Relaxed surfaces of FeSbOs2 (Fm-3m)

Miller indices refer to the conventional cell with roughly a = 6.2 Å. A slab's termination, or an adsorbate's site, needn't be the most stable one. Unless it was free, the lattice is the bulk crystal's, which may come from another functional.

A (311) slab (12 Fe, 24 Os and 12 Sb atoms, net moment 41.4 μB), relaxed in r2SCAN with the first 18 atoms held:
48
Lattice="7.6256 0 0 2.5419 8.4304 0 0 0 25.6437" pbc="T T F"
Sb 2.542 1.533 10.945
Sb 3.813 5.748 10.945
Os 7.626 2.299 11.414
Os 8.896 6.514 11.414
Fe 5.084 3.066 11.883
Fe 6.355 7.281 11.883
Os 2.542 3.832 12.353
Os 3.813 8.047 12.353
Sb 6.355 0.383 12.822
Sb 7.626 4.598 12.822
Os 3.813 1.15 13.291
Os 5.084 5.365 13.291
Fe 1.271 1.916 13.76
Fe 2.542 6.131 13.76
Os 6.355 2.682 14.23
Os 7.626 6.898 14.23
Sb 3.813 3.449 14.699
Sb 5.084 7.664 14.699
Sb 6.223 3.155 6.576
Sb 6.114 7.296 7.099
Sb 2.505 3.827 7.343
Os 7.692 4.848 8.006
Fe 4.81 1.137 8.16
Fe 5.094 5.121 8.204
Os 2.441 6.054 8.812
Os 7.921 7.232 9.073
Os 6.36 2.819 9.185
Os 3.893 3.373 9.639
Os 5.138 7.574 9.659
Fe 7.499 0.099 9.784
Fe 1.284 4.038 9.982
Os 6.54 5.09 10.423
Os 5.078 0.851 10.599
Os 1.277 4.131 15.045
Os 9.982 8.322 15.221
Fe 5.07 0.943 15.661
Fe 6.481 4.882 15.86
Os 2.462 1.608 16.004
Os 3.759 5.838 15.985
Os 7.621 2.163 16.458
Os 8.601 6.18 16.571
Os 6.456 7.358 16.831
Fe 3.803 8.291 17.439
Fe 1.545 3.845 17.484
Os 6.288 0.133 17.638
Sb 3.85 1.154 18.301
Sb 2.783 6.116 18.544
Sb 7.758 1.827 19.067

A (311) slab (6 Fe, 12 Os and 6 Sb atoms, net moment 25.1 μB), relaxed in r2SCAN with the first 10 atoms held:
24
Lattice="4.4026 0 0 -2.2013 7.3009 0 0 0 25.1744" pbc="T T F"
Os 2.201 3.319 10.475
Fe 2.201 0.664 10.945
Os 0 5.31 11.414
Sb 0 2.655 11.883
Os 0 0 12.353
Fe 2.201 4.646 12.822
Os 2.201 1.991 13.291
Sb 0 6.637 13.76
Os 0 3.982 14.23
Fe 0 1.327 14.699
Fe 2.201 7.197 7.358
Os 2.202 4.799 7.928
Sb 2.201 2.083 7.967
Os 0 6.665 8.549
Fe 0.001 4.012 8.939
Os 0 1.397 9.512
Sb 2.201 6.04 10.093
Os 2.201 5.99 15.144
Sb 2.202 3.236 15.619
Os 2.201 0.586 16.035
Fe -0.002 5.357 16.658
Os 0.001 2.78 16.931
Sb 0 0.094 17.577
Os 2.198 4.713 17.674

A (210) slab (16 Fe, 32 Os and 16 Sb atoms, net moment 58.2 μB), relaxed in r2SCAN with the first 20 atoms held:
64
Lattice="7.6256 0 0 -2.5419 11.3675 0 0 0 25.5178" pbc="T T F"
Os 0 1.705 11.367
Os 1.271 4.547 11.367
Os 2.542 7.389 11.367
Os 3.813 10.231 11.367
Fe 5.084 1.137 12.063
Sb 6.355 3.979 12.063
Fe 0 6.821 12.063
Sb 1.271 9.662 12.063
Os 2.542 0.568 12.759
Os 3.813 3.41 12.759
Os 5.084 6.252 12.759
Os -1.271 9.094 12.759
Sb 0 0 13.455
Fe 1.271 2.842 13.455
Sb 2.542 5.684 13.455
Fe 3.813 8.526 13.455
Os 6.355 2.274 14.151
Os 0 5.115 14.151
Os 1.271 7.957 14.151
Os 2.542 10.799 14.151
Sb 4.952 5.428 6.522
Sb 1.259 7.661 7.34
Sb 2.746 11.028 7.606
Os -0.245 5.186 7.745
Os 6.079 3.082 7.845
Sb -0.829 11.34 7.95
Fe -1.41 7.452 7.981
Fe 3.475 4.231 8.442
Os 3.839 6.821 8.717
Os 4.914 9.611 8.771
Os 7.065 0.897 9.114
Os 1.6 5.748 9.235
Fe 0.517 3.287 9.263
Fe 2.496 9.001 9.339
Os 0.063 8.389 9.898
Os 5.216 2.802 10.021
Os -1.272 5.704 10.036
Os 1.288 11.234 9.962
Sb 2.662 2.226 10.549
Fe -1.248 10.783 10.578
Fe 3.844 5.094 10.667
Sb 5.131 7.94 10.736
Sb -1.318 7.406 14.782
Fe 5.061 4.563 14.94
Fe -0.031 10.252 14.851
Sb 3.693 1.753 14.968
Os 1.139 1.176 15.497
Os 5.085 9.642 15.482
Os 2.525 4.112 15.556
Os 3.75 6.957 15.619
Fe 1.317 6.346 16.178
Fe 5.837 0.691 16.255
Os 2.213 9.598 16.283
Os 6.916 3.081 16.404
Os -1.101 5.736 16.747
Os -0.026 8.525 16.801
Fe 0.338 11.115 17.075
Fe 5.223 7.894 17.537
Sb 4.641 4.006 17.568
Os 0.276 0.896 17.673
Os 4.058 10.16 17.773
Sb 1.067 4.318 17.912
Sb 2.554 7.685 18.178
Sb -1.139 9.918 18.996

A (111) slab (3 Fe, 6 Os and 3 Sb atoms, net moment 11.5 μB), relaxed in r2SCAN with the first 4 atoms held:
12
Lattice="4.4026 0 0 -2.2013 3.8128 0 0 0 24.2655" pbc="T T F"
Sb 2.201 1.271 10.785
Os 0 0 11.683
Fe 0 2.542 12.582
Os 2.201 1.271 13.481
Sb 0 2.542 7.195
Os 2.201 1.271 8.208
Fe 0 0 8.906
Os 0 2.542 9.898
Sb 0 0 14.447
Fe 2.201 1.271 16.169
Os 0 0 17.049
Os 0 2.542 17.143

A (100) slab (8 Fe, 16 Os and 8 Sb atoms, net moment 30.2 μB), relaxed in r2SCAN with the first 12 atoms held:
32
Lattice="4.4026 0 0 0 8.8052 0 0 0 26.8325" pbc="T T F"
Sb 0 0 11.86
Fe 2.201 2.201 11.86
Sb 0 4.403 11.86
Fe 2.201 6.604 11.86
Os 2.201 0 13.416
Os 0 2.201 13.416
Os 2.201 4.403 13.416
Os 0 6.604 13.416
Fe 0 0 14.973
Sb 2.201 2.201 14.973
Fe 0 4.403 14.973
Sb 2.201 6.604 14.973
Sb 2.201 5.252 7.265
Os 0 6.769 7.847
Os 2.201 7.946 7.891
Sb 2.201 2.041 8.559
Fe 0 0.094 8.937
Fe 0 4.48 8.91
Os 0 2.236 10.303
Os 2.201 4.354 10.26
Os 0 6.6 10.377
Os 2.201 8.707 10.363
Os 0 2.3 16.47
Os 2.201 4.407 16.456
Os 2.201 8.77 16.53
Os 0 6.652 16.572
Fe 2.201 2.107 17.896
Fe 2.201 6.527 17.923
Sb 0 0.16 18.273
Os 0 3.06 18.941
Os 2.201 4.237 18.985
Sb 0 5.755 19.567
